Relaxed structures from a DFT study of the fcc Al(111) / CsCl-type RuAl(110) junction

They can include metastable forms and reference structures, such as a clean host or a free molecule. Learned potentials proposed many of the starting structures, and made any amorphous part.

The stack (Al100Ru35), relaxed in r2SCAN under constraints:
135
Lattice="7.3901 0 0 2.5523 12.0377 0 0 0 33" pbc="T T F"
Al 3.187 0.618 6.5
Al 0.541 1.544 6.5
Al 5.286 2.47 6.5
Al 2.64 3.396 6.5
Al 7.384 4.322 6.5
Al 4.738 5.248 6.5
Al 2.092 6.174 6.5
Al 6.836 7.1 6.5
Al 4.19 8.025 6.5
Al 8.934 8.951 6.5
Al 6.288 9.877 6.5
Al 3.642 10.803 6.5
Al 8.386 11.729 6.5
Al 1.601 0.309 8.815
Al 6.345 1.235 8.815
Al 3.699 2.161 8.815
Al 1.053 3.087 8.815
Al 5.797 4.013 8.815
Al 3.151 4.939 8.815
Al 7.895 5.865 8.815
Al 5.249 6.791 8.815
Al 2.603 7.717 8.815
Al 7.347 8.643 8.815
Al 4.701 9.569 8.815
Al 9.446 10.495 8.815
Al 6.8 11.421 8.815
Al 0.027 0 11.135
Al 4.745 0.935 11.126
Al 2.105 1.87 11.148
Al 6.85 2.78 11.143
Al 1.58 4.622 11.147
Al 3.697 6.463 11.132
Al 8.435 7.405 11.134
Al 5.799 8.31 11.116
Al 3.138 9.262 11.121
Al 7.889 10.173 11.115
Al 5.211 11.117 11.125
Al 4.211 3.717 11.164
Al 6.326 5.557 11.155
Al 3.141 0.646 13.43
Al 4.244 8.018 13.42
Al 9.003 8.949 13.45
Al 6.315 9.856 13.38
Al 8.364 11.733 13.409
Al 0.493 1.561 13.49
Al 5.252 2.487 13.457
Al 2.608 3.429 13.549
Al 7.388 4.326 13.473
Al 2.136 6.175 13.456
Al 6.887 7.105 13.501
Al 3.664 10.804 13.478
Al 4.75 5.278 13.56
Al 6.717 11.462 15.619
Al 7.538 8.615 15.701
Al 4.905 9.586 15.719
Al 9.332 10.53 15.693
Al 1.352 0.295 15.797
Al 6.139 1.238 15.762
Al 3.498 2.115 15.82
Al 5.756 3.987 15.805
Al 8.045 5.883 15.789
Al 5.462 6.768 15.845
Al 2.86 7.777 15.778
Al 0.936 3.067 15.858
Al 3.213 4.923 15.888
Ru 4.498 8.281 17.739
Ru 6.987 10.064 17.655
Ru 9.506 11.857 17.744
Ru 2.002 1.56 17.798
Ru 4.458 3.247 17.799
Ru 6.941 4.913 17.776
Ru 2.038 6.575 17.763
Al 4.46 0.64 18.078
Al 6.915 2.367 18.136
Al 6.98 7.477 18.116
Al 2.058 9.209 18.078
Al 4.543 10.943 18.083
Al 2.003 4.066 18.173
Al 4.497 5.759 18.169
Al 0.766 0.622 20.017
Al 3.237 2.341 20.042
Al 8.183 5.786 20.043
Al 3.269 7.502 20.024
Al 5.75 9.222 19.989
Ru 3.297 10.078 20.047
Al 8.229 10.94 19.979
Ru 5.776 11.797 20.048
Ru 5.684 1.48 20.074
Ru 0.765 3.207 20.106
Al 5.708 4.063 20.052
Ru 3.249 4.925 20.113
Ru 5.737 6.646 20.092
Ru 8.211 8.366 20.055
Ru 1.995 1.478 22.149
Ru 4.514 8.369 22.14
Ru 6.99 10.084 22.128
Ru 9.463 11.797 22.136
Al 4.452 0.62 22.173
Al 6.923 2.338 22.184
Ru 4.469 3.201 22.158
Al 2.011 4.063 22.192
Ru 6.946 4.926 22.16
Al 4.492 5.789 22.189
Ru 2.034 6.649 22.151
Al 6.972 7.51 22.178
Al 2.056 9.225 22.168
Al 4.532 10.941 22.164
Al 0.758 0.624 24.249
Ru 5.691 1.484 24.249
Al 3.234 2.344 24.249
Ru 0.777 3.204 24.249
Al 5.71 4.064 24.249
Ru 3.253 4.924 24.249
Al 8.186 5.783 24.249
Ru 5.729 6.643 24.249
Al 3.272 7.503 24.249
Ru 8.205 8.363 24.249
Al 5.748 9.223 24.249
Ru 3.291 10.083 24.249
Al 8.224 10.942 24.249
Ru 5.767 11.802 24.249
Al 4.453 0.624 26.35
Ru 1.996 1.484 26.35
Al 6.929 2.344 26.35
Ru 4.472 3.204 26.35
Al 2.015 4.064 26.35
Ru 6.948 4.924 26.35
Al 4.491 5.783 26.35
Ru 2.034 6.643 26.35
Al 6.967 7.503 26.35
Ru 4.51 8.363 26.35
Al 2.053 9.223 26.35
Ru 6.986 10.083 26.35
Al 4.529 10.942 26.35
Ru 9.462 11.802 26.35

The stack (Al99Ru35), relaxed in r2SCAN under constraints:
134
Lattice="7.3901 0 0 2.5523 12.0377 0 0 0 33" pbc="T T F"
Al 3.187 0.618 6.5
Al 0.541 1.544 6.5
Al 5.286 2.47 6.5
Al 2.64 3.396 6.5
Al 7.384 4.322 6.5
Al 4.738 5.248 6.5
Al 2.092 6.174 6.5
Al 6.836 7.1 6.5
Al 4.19 8.025 6.5
Al 8.934 8.951 6.5
Al 6.288 9.877 6.5
Al 3.642 10.803 6.5
Al 8.386 11.729 6.5
Al 1.601 0.309 8.815
Al 6.345 1.235 8.815
Al 3.699 2.161 8.815
Al 1.053 3.087 8.815
Al 5.797 4.013 8.815
Al 3.151 4.939 8.815
Al 7.895 5.865 8.815
Al 5.249 6.791 8.815
Al 2.603 7.717 8.815
Al 7.347 8.643 8.815
Al 4.701 9.569 8.815
Al 9.446 10.495 8.815
Al 6.8 11.421 8.815
Al 4.728 0.93 11.116
Al 6.837 2.771 11.115
Al 4.196 3.722 11.134
Al 1.56 4.624 11.135
Al 6.312 5.567 11.15
Al 3.688 6.479 11.137
Al 5.802 8.321 11.117
Al 7.898 10.166 11.113
Al 5.21 11.109 11.139
Al 2.589 12.023 11.119
Al 2.106 1.844 11.154
Al 8.435 7.422 11.161
Al 3.131 9.268 11.151
Al 5.219 2.507 13.401
Al 7.342 4.319 13.425
Al 2.101 6.187 13.448
Al 4.252 8.049 13.433
Al 6.367 9.895 13.41
Al 8.393 11.785 13.363
Al 3.197 0.609 13.49
Al 0.485 1.547 13.45
Al 2.56 3.418 13.496
Al 4.701 5.291 13.528
Al 6.864 7.12 13.522
Al 3.714 10.793 13.537
Al 8.99 9.019 13.596
Al 7.896 5.697 15.74
Al 2.88 7.792 15.75
Al 0.968 0.15 15.805
Al 5.861 1.343 15.753
Al 3.214 2.049 15.78
Al 0.724 2.975 15.807
Al 5.587 4 15.762
Al 3.063 4.88 15.827
Al 5.376 6.752 15.843
Al 5.103 9.694 15.78
Al 8.048 10.836 15.795
Al 7.652 8.33 15.869
Ru 1.758 1.517 17.746
Ru 4.246 3.206 17.712
Ru 1.795 6.623 17.656
Ru 4.318 8.285 17.713
Ru 6.781 9.968 17.703
Ru 9.222 11.861 17.706
Ru 6.714 4.909 17.766
Al 4.19 0.558 17.993
Al 9.277 9.249 18.007
Al 6.697 2.36 18.115
Al 1.779 4.058 18.107
Al 4.265 5.75 18.124
Al 4.309 10.923 18.057
Al 6.737 7.435 18.16
Al 0.528 0.61 19.983
Ru 5.437 1.459 20.02
Al 3.006 2.321 19.983
Al 5.474 4.032 20.01
Al 7.967 5.773 20.01
Al 3.047 7.49 19.979
Ru 8.011 8.35 20.028
Al 5.528 9.2 19.988
Ru 3.069 10.067 20.019
Al 7.999 10.922 19.958
Ru 5.546 11.779 20.017
Ru 7.935 3.198 20.064
Ru 3.019 4.909 20.054
Ru 5.498 6.612 20.081
Al 4.226 0.606 22.134
Ru 1.766 1.464 22.109
Al 6.689 2.318 22.136
Ru 4.237 3.183 22.116
Ru 6.718 4.906 22.124
Ru 1.81 6.629 22.115
Al 6.752 7.496 22.142
Ru 4.284 8.349 22.109
Al 9.218 9.207 22.137
Ru 6.763 10.069 22.104
Al 4.304 10.925 22.13
Ru 9.235 11.782 22.102
Al 1.786 4.047 22.153
Al 4.256 5.764 22.158
Al 0.529 0.609 24.212
Ru 5.462 1.468 24.212
Al 3.005 2.328 24.212
Ru 7.938 3.188 24.212
Al 5.481 4.048 24.212
Ru 3.024 4.908 24.212
Al 7.957 5.768 24.212
Ru 5.5 6.627 24.212
Al 3.043 7.487 24.212
Ru 7.976 8.347 24.212
Al 5.519 9.207 24.212
Ru 3.062 10.067 24.212
Al 7.995 10.927 24.212
Ru 5.538 11.786 24.212
Al 4.224 0.609 26.313
Ru 1.767 1.468 26.313
Al 6.7 2.328 26.313
Ru 4.243 3.188 26.313
Al 1.786 4.048 26.313
Ru 6.719 4.908 26.313
Al 4.262 5.768 26.313
Ru 1.805 6.627 26.313
Al 6.738 7.487 26.313
Ru 4.281 8.347 26.313
Al 9.214 9.207 26.313
Ru 6.757 10.067 26.313
Al 4.3 10.927 26.313
Ru 9.233 11.786 26.313

The stack (Al100Ru35), relaxed in r2SCAN under constraints:
135
Lattice="7.3901 0 0 2.5523 12.0377 0 0 0 33" pbc="T T F"
Al 3.187 0.618 6.5
Al 0.541 1.544 6.5
Al 5.286 2.47 6.5
Al 2.64 3.396 6.5
Al 7.384 4.322 6.5
Al 4.738 5.248 6.5
Al 2.092 6.174 6.5
Al 6.836 7.1 6.5
Al 4.19 8.025 6.5
Al 8.934 8.951 6.5
Al 6.288 9.877 6.5
Al 3.642 10.803 6.5
Al 8.386 11.729 6.5
Al 1.601 0.309 8.815
Al 6.345 1.235 8.815
Al 3.699 2.161 8.815
Al 1.053 3.087 8.815
Al 5.797 4.013 8.815
Al 3.151 4.939 8.815
Al 7.895 5.865 8.815
Al 5.249 6.791 8.815
Al 2.603 7.717 8.815
Al 7.347 8.643 8.815
Al 4.701 9.569 8.815
Al 9.446 10.495 8.815
Al 6.8 11.421 8.815
Al 4.767 0.924 11.143
Al 2.127 1.835 11.122
Al 6.865 2.79 11.116
Al 4.224 3.698 11.123
Al 1.575 4.643 11.124
Al 6.323 5.555 11.134
Al 3.667 6.488 11.141
Al 8.422 7.398 11.145
Al 5.758 8.332 11.141
Al 3.128 9.246 11.14
Al 7.856 10.168 11.122
Al 2.57 12.017 11.106
Al 5.23 11.111 11.151
Al 0.51 1.56 13.387
Al 2.583 3.4 13.42
Al 3.68 10.762 13.439
Al 8.406 11.713 13.432
Al 3.166 0.615 13.502
Al 5.209 2.476 13.461
Al 7.327 4.327 13.493
Al 4.689 5.239 13.454
Al 6.825 7.086 13.473
Al 8.958 8.922 13.464
Al 6.329 9.852 13.518
Al 2.07 6.147 13.564
Al 4.212 7.99 13.568
Al 2.706 11.994 15.642
Al 4.934 0.883 15.731
Al 1.931 1.853 15.722
Al 6.684 2.818 15.7
Al 3.949 3.656 15.787
Al 6.139 5.541 15.798
Al 8.438 7.433 15.813
Al 3.329 9.303 15.837
Al 8.091 10.185 15.805
Al 5.497 11.131 15.829
Al 1.336 4.667 15.854
Al 3.582 6.506 15.903
Al 5.875 8.358 15.885
Ru 7.173 1.37 17.66
Ru 2.277 3.161 17.747
Ru 4.735 4.874 17.772
Ru 7.219 6.542 17.782
Ru 2.313 8.211 17.811
Ru 4.779 9.891 17.824
Ru 7.219 11.62 17.78
Al 2.234 0.5 18.096
Al 4.713 2.233 18.091
Al 7.181 3.969 18.122
Al 2.321 10.804 18.102
Al 2.272 5.692 18.179
Al 4.765 7.384 18.189
Al 7.248 9.079 18.162
Al 5.934 0.506 19.997
Al 1.021 2.224 19.999
Al 3.501 3.944 20.034
Al 6.008 10.822 20.039
Ru 3.475 1.368 20.063
Ru 5.95 3.079 20.065
Ru 1.033 4.8 20.1
Al 5.977 5.66 20.054
Ru 3.52 6.52 20.125
Al 8.452 7.382 20.066
Ru 6.006 8.236 20.124
Al 3.535 9.103 20.06
Ru 8.48 9.964 20.095
Ru 3.551 11.688 20.065
Ru 7.17 1.362 22.142
Al 2.237 0.505 22.179
Al 4.713 2.221 22.181
Ru 2.255 3.077 22.151
Al 7.187 3.935 22.19
Ru 4.735 4.795 22.162
Al 2.276 5.655 22.201
Ru 7.213 6.518 22.172
Al 4.757 7.38 22.206
Ru 2.3 8.243 22.173
Al 7.236 9.106 22.199
Ru 4.774 9.967 22.164
Al 2.318 10.826 22.189
Ru 7.249 11.687 22.152
Al 5.932 0.502 24.262
Ru 3.475 1.362 24.262
Al 1.018 2.222 24.262
Ru 5.951 3.082 24.262
Al 3.494 3.942 24.262
Ru 1.037 4.802 24.262
Al 5.97 5.661 24.262
Ru 3.513 6.521 24.262
Al 8.446 7.381 24.262
Ru 5.989 8.241 24.262
Al 3.532 9.101 24.262
Ru 8.465 9.961 24.262
Al 6.008 10.82 24.262
Ru 3.551 11.68 24.262
Al 2.237 0.502 26.363
Ru 7.17 1.362 26.363
Al 4.713 2.222 26.363
Ru 2.256 3.082 26.363
Al 7.189 3.942 26.363
Ru 4.732 4.802 26.363
Al 2.275 5.661 26.363
Ru 7.208 6.521 26.363
Al 4.751 7.381 26.363
Ru 2.294 8.241 26.363
Al 7.227 9.101 26.363
Ru 4.77 9.961 26.363
Al 2.313 10.82 26.363
Ru 7.247 11.68 26.363

The stack (Al101Ru35), relaxed in r2SCAN under constraints:
136
Lattice="7.3901 0 0 2.5523 12.0377 0 0 0 33" pbc="T T F"
Al 3.187 0.618 6.5
Al 0.541 1.544 6.5
Al 5.286 2.47 6.5
Al 2.64 3.396 6.5
Al 7.384 4.322 6.5
Al 4.738 5.248 6.5
Al 2.092 6.174 6.5
Al 6.836 7.1 6.5
Al 4.19 8.025 6.5
Al 8.934 8.951 6.5
Al 6.288 9.877 6.5
Al 3.642 10.803 6.5
Al 8.386 11.729 6.5
Al 1.601 0.309 8.815
Al 6.345 1.235 8.815
Al 3.699 2.161 8.815
Al 1.053 3.087 8.815
Al 5.797 4.013 8.815
Al 3.151 4.939 8.815
Al 7.895 5.865 8.815
Al 5.249 6.791 8.815
Al 2.603 7.717 8.815
Al 7.347 8.643 8.815
Al 4.701 9.569 8.815
Al 9.446 10.495 8.815
Al 6.8 11.421 8.815
Al 4.776 0.914 11.124
Al 2.103 1.841 11.093
Al 6.856 2.783 11.136
Al 4.201 3.692 11.115
Al 6.318 5.538 11.136
Al 8.443 7.387 11.145
Al 3.162 9.237 11.139
Al 7.868 10.177 11.13
Al 5.251 11.088 11.129
Al 2.568 12.023 11.097
Al 1.565 4.643 11.164
Al 3.673 6.492 11.179
Al 5.775 8.336 11.165
Al 3.205 0.659 13.388
Al 0.544 1.57 13.399
Al 5.248 2.488 13.434
Al 2.602 3.391 13.41
Al 4.711 5.226 13.431
Al 6.86 7.103 13.424
Al 9.008 9.008 13.418
Al 3.711 10.869 13.403
Al 7.333 4.338 13.53
Al 8.451 11.777 13.47
Al 2.08 6.212 13.626
Al 6.389 9.922 13.598
Al 4.249 8.071 13.663
Al 5.536 6.38 15.746
Al 8.005 8.078 15.739
Al 5.546 1.193 15.782
Al 0.644 2.911 15.77
Al 3.094 4.648 15.759
Al 3.102 9.778 15.754
Al 5.594 11.509 15.772
Al 0.592 0.322 15.868
Al 3.101 2.056 15.85
Al 5.57 3.787 15.874
Al 8.006 5.5 15.95
Al 8.041 10.654 15.935
Al 3.071 7.218 16.014
Al 5.554 8.947 16.011
Ru 6.772 7.246 17.741
Ru 9.255 8.951 17.74
Ru 4.35 10.668 17.746
Ru 4.278 0.36 17.751
Ru 6.752 2.09 17.754
Ru 1.828 3.817 17.754
Ru 4.295 5.537 17.751
Al 1.819 1.228 18.158
Al 4.291 2.947 18.165
Al 6.754 4.66 18.194
Al 1.834 6.377 18.224
Al 4.319 8.102 18.232
Al 6.809 9.829 18.215
Al 9.287 11.548 18.181
Ru 0.581 0.369 20.109
Al 5.511 1.23 20.071
Ru 3.052 2.088 20.105
Al 7.986 2.945 20.072
Ru 5.52 3.806 20.117
Al 3.069 4.663 20.078
Ru 7.992 5.525 20.133
Al 5.542 6.385 20.084
Ru 3.081 7.246 20.14
Al 8.019 8.107 20.086
Ru 5.566 8.968 20.136
Al 3.107 9.83 20.082
Ru 8.048 10.689 20.124
Al 5.586 11.55 20.076
Ru 4.272 0.373 22.195
Al 1.815 1.233 22.227
Ru 6.746 2.091 22.195
Al 4.286 2.95 22.229
Ru 1.83 3.809 22.196
Al 6.759 4.668 22.236
Ru 4.305 5.529 22.198
Al 1.847 6.389 22.24
Ru 6.783 7.25 22.2
Al 4.327 8.111 22.24
Ru 9.262 8.971 22.2
Al 6.807 9.832 22.237
Ru 4.349 10.692 22.198
Al 9.285 11.552 22.231
Ru 0.576 0.375 24.303
Al 5.509 1.234 24.303
Ru 3.052 2.094 24.303
Al 7.985 2.954 24.303
Ru 5.528 3.814 24.303
Al 3.071 4.674 24.303
Ru 8.004 5.534 24.303
Al 5.547 6.393 24.303
Ru 3.09 7.253 24.303
Al 8.023 8.113 24.303
Ru 5.566 8.973 24.303
Al 3.109 9.833 24.303
Ru 8.043 10.693 24.303
Al 5.585 11.552 24.303
Ru 4.271 0.375 26.403
Al 1.814 1.234 26.403
Ru 6.747 2.094 26.403
Al 4.29 2.954 26.403
Ru 1.833 3.814 26.403
Al 6.766 4.674 26.403
Ru 4.309 5.534 26.403
Al 1.852 6.393 26.403
Ru 6.785 7.253 26.403
Al 4.328 8.113 26.403
Ru 9.261 8.973 26.403
Al 6.804 9.833 26.403
Ru 4.347 10.693 26.403
Al 9.281 11.552 26.403

The stack (Al99Ru35), relaxed in r2SCAN under constraints:
134
Lattice="7.3901 0 0 2.5523 12.0377 0 0 0 33" pbc="T T F"
Al 3.187 0.618 6.5
Al 0.541 1.544 6.5
Al 5.286 2.47 6.5
Al 2.64 3.396 6.5
Al 7.384 4.322 6.5
Al 4.738 5.248 6.5
Al 2.092 6.174 6.5
Al 6.836 7.1 6.5
Al 4.19 8.025 6.5
Al 8.934 8.951 6.5
Al 6.288 9.877 6.5
Al 3.642 10.803 6.5
Al 8.386 11.729 6.5
Al 1.601 0.309 8.815
Al 6.345 1.235 8.815
Al 3.699 2.161 8.815
Al 1.053 3.087 8.815
Al 5.797 4.013 8.815
Al 3.151 4.939 8.815
Al 7.895 5.865 8.815
Al 5.249 6.791 8.815
Al 2.603 7.717 8.815
Al 7.347 8.643 8.815
Al 4.701 9.569 8.815
Al 9.446 10.495 8.815
Al 6.8 11.421 8.815
Al 2.156 1.829 11.133
Al 4.258 3.674 11.114
Al 1.57 4.621 11.092
Al 6.329 5.547 11.109
Al 3.65 6.474 11.114
Al 5.755 8.328 11.118
Al 3.118 9.269 11.14
Al 7.87 10.166 11.128
Al 2.604 12.027 11.136
Al 4.78 0.932 11.156
Al 6.865 2.763 11.177
Al 8.413 7.397 11.16
Al 5.231 11.127 11.178
Al 2.736 3.437 13.384
Al 7.478 4.355 13.436
Al 4.745 5.269 13.369
Al 6.767 7.137 13.45
Al 4.141 8.022 13.414
Al 6.27 9.892 13.444
Al 8.397 11.72 13.422
Al 0.624 1.569 13.465
Al 2.102 6.172 13.469
Al 8.877 8.963 13.524
Al 3.613 10.813 13.537
Al 3.239 0.684 13.608
Al 5.393 2.505 13.672
Al 6.572 0.922 15.747
Al 7.533 5.895 15.724
Al 4.92 6.711 15.717
Al 1.799 0.047 15.843
Al 2.184 2.676 15.837
Al 4.35 4.094 15.801
Al 2.294 7.545 15.791
Al 7.154 8.593 15.839
Al 4.599 9.4 15.751
Al 6.923 11.392 15.77
Al 6.938 3.425 15.876
Al 9.458 10.276 15.884
Ru 0.769 1.718 17.598
Ru 5.817 5.136 17.576
Ru 3.347 8.597 17.746
Ru 5.793 10.335 17.706
Ru 8.249 6.957 17.781
Ru 8.309 11.934 17.782
Ru 3.289 3.431 17.886
Al 3.317 0.884 18.035
Al 5.671 2.509 18.049
Al 8.299 4.349 18.044
Al 3.302 5.987 18.011
Al 5.795 7.742 18.098
Al 3.354 11.153 18.145
Al 8.268 9.446 18.169
Ru 2.05 0.011 20.031
Al 6.977 0.862 19.995
Al 2.037 2.572 20.009
Ru 6.992 3.432 19.98
Al 4.557 4.297 20.002
Ru 2.082 5.169 20.049
Al 7.01 6.002 19.981
Ru 4.552 6.859 20.016
Al 2.11 7.729 20.016
Al 4.58 9.452 20.01
Al 7.04 11.168 20.017
Ru 4.518 1.697 20.062
Ru 7.015 8.592 20.077
Ru 9.517 10.306 20.094
Ru 0.821 1.716 22.116
Al 5.768 2.582 22.134
Ru 3.301 3.434 22.122
Al 8.225 4.287 22.129
Ru 5.78 5.152 22.113
Al 3.324 6.013 22.146
Ru 8.247 6.869 22.125
Ru 3.34 8.591 22.129
Ru 5.81 10.312 22.128
Ru 8.293 12.034 22.127
Al 3.275 0.853 22.154
Al 5.783 7.723 22.151
Al 8.266 9.45 22.167
Al 3.367 11.182 22.155
Al 6.977 0.853 24.222
Ru 4.52 1.713 24.222
Al 2.063 2.573 24.222
Ru 6.996 3.433 24.222
Al 4.539 4.293 24.222
Ru 2.082 5.152 24.222
Al 7.015 6.012 24.222
Ru 4.558 6.872 24.222
Al 2.101 7.732 24.222
Ru 7.034 8.592 24.222
Al 4.577 9.452 24.222
Ru 9.51 10.311 24.222
Al 7.053 11.171 24.222
Ru 4.596 12.031 24.222
Al 3.282 0.853 26.323
Ru 0.825 1.713 26.323
Al 5.758 2.573 26.323
Ru 3.301 3.433 26.323
Al 8.234 4.293 26.323
Ru 5.777 5.152 26.323
Al 3.32 6.012 26.323
Ru 8.253 6.872 26.323
Al 5.796 7.732 26.323
Ru 3.339 8.592 26.323
Al 8.272 9.452 26.323
Ru 5.815 10.311 26.323
Al 3.358 11.171 26.323
Ru 8.291 12.031 26.323

The stack (Al98Ru35), relaxed in r2SCAN under constraints:
133
Lattice="7.3901 0 0 2.5523 12.0377 0 0 0 33" pbc="T T F"
Al 3.187 0.618 6.5
Al 0.541 1.544 6.5
Al 5.286 2.47 6.5
Al 2.64 3.396 6.5
Al 7.384 4.322 6.5
Al 4.738 5.248 6.5
Al 2.092 6.174 6.5
Al 6.836 7.1 6.5
Al 4.19 8.025 6.5
Al 8.934 8.951 6.5
Al 6.288 9.877 6.5
Al 3.642 10.803 6.5
Al 8.386 11.729 6.5
Al 1.601 0.309 8.815
Al 6.345 1.235 8.815
Al 3.699 2.161 8.815
Al 1.053 3.087 8.815
Al 5.797 4.013 8.815
Al 3.151 4.939 8.815
Al 7.895 5.865 8.815
Al 5.249 6.791 8.815
Al 2.603 7.717 8.815
Al 7.347 8.643 8.815
Al 4.701 9.569 8.815
Al 9.446 10.495 8.815
Al 6.8 11.421 8.815
Al 4.734 0.926 11.124
Al 6.844 2.772 11.131
Al 4.208 3.714 11.141
Al 1.574 4.618 11.135
Al 3.695 6.476 11.127
Al 8.434 7.415 11.146
Al 5.799 8.318 11.11
Al 7.895 10.169 11.096
Al 5.203 11.11 11.137
Al 2.588 12.028 11.127
Al 2.11 1.844 11.162
Al 6.324 5.571 11.165
Al 3.129 9.262 11.157
Al 5.225 2.469 13.429
Al 7.357 4.329 13.441
Al 2.112 6.19 13.44
Al 4.262 8.037 13.437
Al 6.387 9.896 13.38
Al 8.399 11.739 13.382
Al 3.19 0.601 13.493
Al 0.474 1.552 13.474
Al 2.564 3.424 13.518
Al 4.708 5.269 13.519
Al 6.877 7.143 13.533
Al 3.736 10.757 13.546
Al 8.999 8.974 13.552
Al 5.915 1.157 15.731
Al 5.642 3.948 15.742
Al 7.978 5.934 15.738
Al 1.084 0.153 15.785
Al 3.294 2.067 15.775
Al 0.792 3.033 15.817
Al 3.123 4.908 15.829
Al 5.393 6.745 15.789
Al 2.788 7.884 15.76
Al 5.428 9.58 15.822
Al 8.209 10.398 15.792
Ru 1.878 1.457 17.738
Ru 4.383 3.126 17.719
Ru 6.878 4.838 17.685
Ru 2.001 6.5 17.694
Ru 4.452 8.222 17.659
Ru 9.328 11.761 17.651
Ru 6.874 9.996 17.819
Al 4.311 0.509 17.989
Al 6.944 7.449 17.992
Al 1.962 9.147 18.008
Al 4.416 10.86 18.023
Al 6.82 2.271 18.08
Al 1.935 3.978 18.108
Al 4.436 5.673 18.097
Al 0.648 0.537 19.953
Ru 5.574 1.398 20.007
Al 3.14 2.252 19.974
Ru 0.677 3.126 20.041
Al 5.629 3.978 19.979
Ru 3.179 4.834 20.047
Al 8.112 5.704 19.963
Ru 5.675 6.559 20.01
Al 3.2 7.417 19.952
Ru 8.134 8.27 20.01
Al 5.651 9.128 19.961
Ru 3.196 9.995 19.996
Al 8.132 10.864 19.958
Ru 5.659 11.725 20.014
Al 4.36 0.537 22.114
Ru 1.899 1.397 22.09
Al 6.828 2.252 22.117
Ru 4.381 3.119 22.097
Al 1.925 3.978 22.13
Ru 6.864 4.84 22.095
Al 4.415 5.707 22.119
Ru 1.952 6.56 22.088
Al 6.883 7.421 22.115
Ru 4.422 8.28 22.082
Al 1.965 9.137 22.111
Ru 6.897 9.996 22.086
Al 4.439 10.856 22.109
Ru 9.372 11.713 22.083
Al 0.669 0.539 24.19
Ru 5.602 1.399 24.19
Al 3.145 2.258 24.19
Ru 0.688 3.118 24.19
Al 5.621 3.978 24.19
Ru 3.164 4.838 24.19
Al 8.097 5.698 24.19
Ru 5.64 6.558 24.19
Al 3.183 7.417 24.19
Ru 8.116 8.277 24.19
Al 5.659 9.137 24.19
Ru 3.202 9.997 24.19
Al 8.136 10.857 24.19
Ru 5.679 11.717 24.19
Al 4.364 0.539 26.291
Ru 1.907 1.399 26.291
Al 6.84 2.258 26.291
Ru 4.383 3.118 26.291
Al 1.926 3.978 26.291
Ru 6.859 4.838 26.291
Al 4.402 5.698 26.291
Ru 1.945 6.558 26.291
Al 6.878 7.417 26.291
Ru 4.421 8.277 26.291
Al 1.964 9.137 26.291
Ru 6.897 9.997 26.291
Al 4.44 10.857 26.291
Ru 9.374 11.717 26.291

One of the parted halves (Al65), relaxed in r2SCAN with the first 26 atoms held:
65
Lattice="7.3901 0 0 2.5523 12.0377 0 0 0 33" pbc="T T F"
Al 3.187 0.618 6.5
Al 0.541 1.544 6.5
Al 5.286 2.47 6.5
Al 2.64 3.396 6.5
Al 7.384 4.322 6.5
Al 4.738 5.248 6.5
Al 2.092 6.174 6.5
Al 6.836 7.1 6.5
Al 4.19 8.025 6.5
Al 8.934 8.951 6.5
Al 6.288 9.877 6.5
Al 3.642 10.803 6.5
Al 8.386 11.729 6.5
Al 1.601 0.309 8.815
Al 6.345 1.235 8.815
Al 3.699 2.161 8.815
Al 1.053 3.087 8.815
Al 5.797 4.013 8.815
Al 3.151 4.939 8.815
Al 7.895 5.865 8.815
Al 5.249 6.791 8.815
Al 2.603 7.717 8.815
Al 7.347 8.643 8.815
Al 4.701 9.569 8.815
Al 9.446 10.495 8.815
Al 6.8 11.421 8.815
Al 0.025 0 11.137
Al 4.769 0.927 11.137
Al 2.123 1.853 11.137
Al 6.867 2.779 11.137
Al 4.221 3.705 11.137
Al 1.575 4.631 11.137
Al 6.319 5.556 11.137
Al 3.673 6.482 11.137
Al 8.417 7.409 11.137
Al 5.772 8.334 11.137
Al 3.125 9.261 11.137
Al 7.869 10.186 11.137
Al 5.223 11.113 11.137
Al 3.192 0.619 13.46
Al 0.546 1.545 13.46
Al 5.291 2.47 13.46
Al 2.645 3.396 13.46
Al 7.388 4.322 13.46
Al 4.743 5.249 13.46
Al 2.096 6.174 13.46
Al 6.841 7.1 13.46
Al 4.195 8.027 13.46
Al 8.939 8.952 13.461
Al 6.292 9.878 13.46
Al 3.647 10.805 13.46
Al 8.39 11.73 13.46
Al 1.601 0.308 15.798
Al 6.345 1.234 15.798
Al 3.7 2.16 15.798
Al 1.053 3.085 15.798
Al 5.798 4.012 15.798
Al 3.151 4.937 15.798
Al 7.896 5.863 15.798
Al 5.25 6.789 15.798
Al 2.604 7.716 15.798
Al 7.348 8.641 15.798
Al 4.702 9.567 15.798
Al 9.446 10.493 15.798
Al 6.8 11.419 15.798
